Relaxed crystal structures

Ni3In2 (R-3m), relaxed in r2SCAN:
{"group": "R-3m", "cell": {"a": 5.222, "c": 19.171}, "sites": [["Ni", "18h", 0.4964, 0.5036, 0.1125], ["In", "6c", 0, 0, 0.1062], ["In", "6c", 0, 0, 0.3321]]}

Ni3In2 (P63/mmc), relaxed in r2SCAN:
{"group": "P6_3/mmc", "cell": {"a": 5.216, "c": 12.806}, "sites": [["Ni", "12k", 0.8363, 0.6726, 0.081], ["In", "4f", "1/3", "2/3", 0.0908], ["In", "2b", 0, 0, 0.25], ["In", "2d", "1/3", "2/3", 0.75]]}

NiIn (P6/mmm), relaxed in BEEF-vdW:
{"group": "P6/mmm", "cell": {"a": 5.332, "c": 4.406}, "sites": [["Ni", "3f", 0.5, 0, 0], ["In", "1a", 0, 0, 0], ["In", "2d", "1/3", "2/3", 0.5]]}

Ni3In2 (P63/mmc), relaxed in BEEF-vdW:
{"group": "P6_3/mmc", "cell": {"a": 5.322, "c": 13.011}, "sites": [["Ni", "12k", 0.8358, 0.6716, 0.0805], ["In", "4f", "1/3", "2/3", 0.0937], ["In", "2b", 0, 0, 0.25], ["In", "2d", "1/3", "2/3", 0.75]]}

Ni9In5 (P-6m2), relaxed in r2SCAN:
{"group": "P-6m2", "cell": {"a": 5.235, "c": 8.52}, "sites": [["Ni", "3j", 0.1588, 0.8412, 0], ["Ni", "6n", 0.8376, 0.1624, 0.2478], ["In", "1e", "2/3", "1/3", 0], ["In", "2h", "1/3", "2/3", 0.2538], ["In", "1b", 0, 0, 0.5], ["In", "1f", "2/3", "1/3", 0.5]]}

Ni3In2 (Pnma), relaxed in r2SCAN:
{"group": "Pnma", "cell": {"a": 7.109, "b": 5.186, "c": 8.075}, "sites": [["Ni", "8d", 0.2287, 0.011, 0.1213], ["Ni", "4c", 0.9098, 0.25, 0.1188], ["In", "4c", 0.5581, 0.25, 0.096], ["In", "4c", 0.5997, 0.25, 0.6541]]}

Ni3In2 (Pmma), relaxed in r2SCAN:
{"group": "Pmma", "cell": {"a": 5.109, "b": 4.06, "c": 7.255}, "sites": [["Ni", "2a", 0, 0, 0], ["Ni", "2d", 0, 0.5, 0.5], ["Ni", "2e", 0.25, 0, 0.3497], ["In", "2e", 0.25, 0, 0.6937], ["In", "2f", 0.25, 0.5, 0.1456]]}

Ni3In2 (P63/mmc), relaxed in r2SCAN:
{"group": "P6_3/mmc", "cell": {"a": 5.219, "c": 25.589}, "sites": [["Ni", "12k", 0.496, 0.992, 0.0844], ["Ni", "12k", 0.1695, 0.339, 0.1656], ["In", "4e", 0, 0, 0.0796], ["In", "4f", "1/3", "2/3", 0.6702], ["In", "4f", "1/3", "2/3", 0.9989], ["In", "2b", 0, 0, 0.25], ["In", "2c", "1/3", "2/3", 0.25]]}
